Relaxed structures: Zn0.125Cd0.875Se/Cd0.375Mg0.625Se0.875Te0.125 on Zn0.25Cd0.75Se(001)

Each layer is strained to the substrate's lattice, and an alloy is one quasirandom cell.

Bulk Cd0.375Mg0.625Se0.875Te0.125, strained in its (001) plane (6 Cd, 10 Mg, 14 Se and 2 Te atoms), relaxed in r2SCAN+rVV10:
32
Lattice="8.4825 0 0 0 8.4825 0 0 0 12.2777" pbc="T T T"
Mg 4.244 4.245 0.823
Cd 8.462 4.259 0.842
Cd 4.246 8.457 0.821
Cd 8.474 8.465 0.832
Se 2.169 4.246 2.348
Se 6.294 4.233 2.354
Se 2.12 8.479 2.413
Se 6.358 8.471 2.408
Mg 2.131 2.144 3.847
Mg 6.359 2.124 3.809
Mg 2.128 6.342 3.849
Mg 6.352 6.337 3.801
Se 4.273 2.134 5.314
Se 8.459 2.167 5.275
Se 8.454 6.299 5.257
Se 4.269 6.363 5.299
Mg 4.376 0.003 6.752
Mg 8.367 4.241 6.792
Mg 4.355 4.257 6.78
Cd 8.42 8.467 6.803
Te 2.12 4.314 8.377
Se 6.357 4.303 8.382
Te 2.192 8.436 8.422
Se 6.316 8.432 8.42
Cd 6.342 2.136 9.924
Mg 6.335 6.357 9.956
Cd 2.132 2.152 10.104
Mg 2.122 6.358 10.197
Se 8.415 6.361 11.502
Se 8.428 2.122 11.569
Se 4.291 2.163 11.619
Se 4.29 6.299 11.552

A superlattice of the two layers (29 Cd, 15 Mg, 46 Se, 2 Te and 4 Zn atoms), relaxed in r2SCAN:
96
Lattice="8.4825 0 0 0 8.4825 0 0 0 36.8181" pbc="T T T"
Cd 4.266 0.03 0.705
Zn 8.457 0.043 0.711
Cd 4.271 4.212 0.7
Cd 8.454 4.222 0.684
Se 2.008 0.012 2.109
Se 6.47 0.116 2.21
Se 2.119 4.239 2.212
Se 6.365 4.127 2.313
Cd 2.11 2.096 3.745
Zn 6.387 2.099 3.722
Cd 2.101 6.396 3.721
Cd 6.377 6.389 3.71
Se 4.361 2.107 5.17
Se 8.371 2.119 5.2
Se 4.24 6.366 5.271
Se 8.479 6.36 5.303
Cd 4.258 0.025 6.818
Cd 8.465 0.028 6.824
Cd 4.26 4.208 6.822
Cd 8.467 4.21 6.833
Se 2.119 0.007 8.383
Se 2.115 4.237 8.411
Se 6.37 4.24 8.439
Se 6.362 8.481 8.411
Cd 2.087 2.106 9.99
Cd 6.393 2.103 9.997
Cd 2.085 6.382 10.003
Cd 6.388 6.378 10.006
Se 4.241 2.119 11.515
Se 4.245 6.361 11.548
Se 8.481 2.009 11.626
Se 8.467 6.48 11.657
Cd 4.272 0.017 13.107
Zn 8.457 0.024 13.102
Cd 4.277 4.222 13.1
Cd 8.454 4.229 13.087
Se 2.011 0.002 14.506
Se 6.472 0.109 14.616
Se 2.122 4.24 14.609
Se 6.369 4.128 14.72
Cd 2.116 2.089 16.132
Zn 6.384 2.094 16.128
Cd 2.111 6.394 16.12
Cd 6.376 6.389 16.12
Se 4.359 2.134 17.574
Se 8.379 2.11 17.591
Se 4.24 6.326 17.691
Se 0.006 6.368 17.708
Mg 4.252 4.201 19.136
Cd 4.25 0.024 19.189
Cd 8.481 0.033 19.234
Cd 8.478 4.204 19.222
Se 2.203 4.207 20.714
Se 6.282 4.223 20.71
Se 2.136 0.021 20.805
Se 6.353 0.009 20.8
Mg 6.347 2.14 22.204
Mg 2.142 6.332 22.199
Mg 6.347 6.334 22.169
Mg 2.141 2.141 22.259
Se 8.463 6.295 23.616
Se 4.275 2.128 23.724
Se 8.455 2.17 23.665
Se 4.269 6.355 23.677
Mg 4.367 8.469 25.149
Mg 8.365 4.248 25.173
Mg 4.35 4.256 25.174
Cd 8.42 8.458 25.193
Te 2.116 4.307 26.767
Se 6.356 4.302 26.766
Te 2.19 8.428 26.831
Se 6.309 8.424 26.817
Cd 6.331 2.138 28.328
Mg 6.332 6.344 28.353
Cd 2.138 2.153 28.517
Mg 2.132 6.337 28.6
Se 8.414 6.351 29.888
Se 8.422 2.13 29.975
Se 4.296 6.282 29.967
Se 4.292 2.193 30.055
Cd 8.454 4.267 31.537
Cd 4.255 8.456 31.504
Cd 8.456 8.456 31.501
Mg 4.258 4.265 31.577
Se 2.144 4.267 33.077
Se 6.324 4.259 33.116
Se 2.109 8.459 33.07
Se 6.36 8.465 33.105
Mg 2.09 2.111 34.505
Mg 6.381 2.109 34.526
Mg 2.086 6.375 34.579
Mg 6.381 6.374 34.576
Se 4.232 2.121 35.907
Se 8.479 2.015 36.012
Se 4.244 6.363 35.978
Se 8.462 6.48 36.083
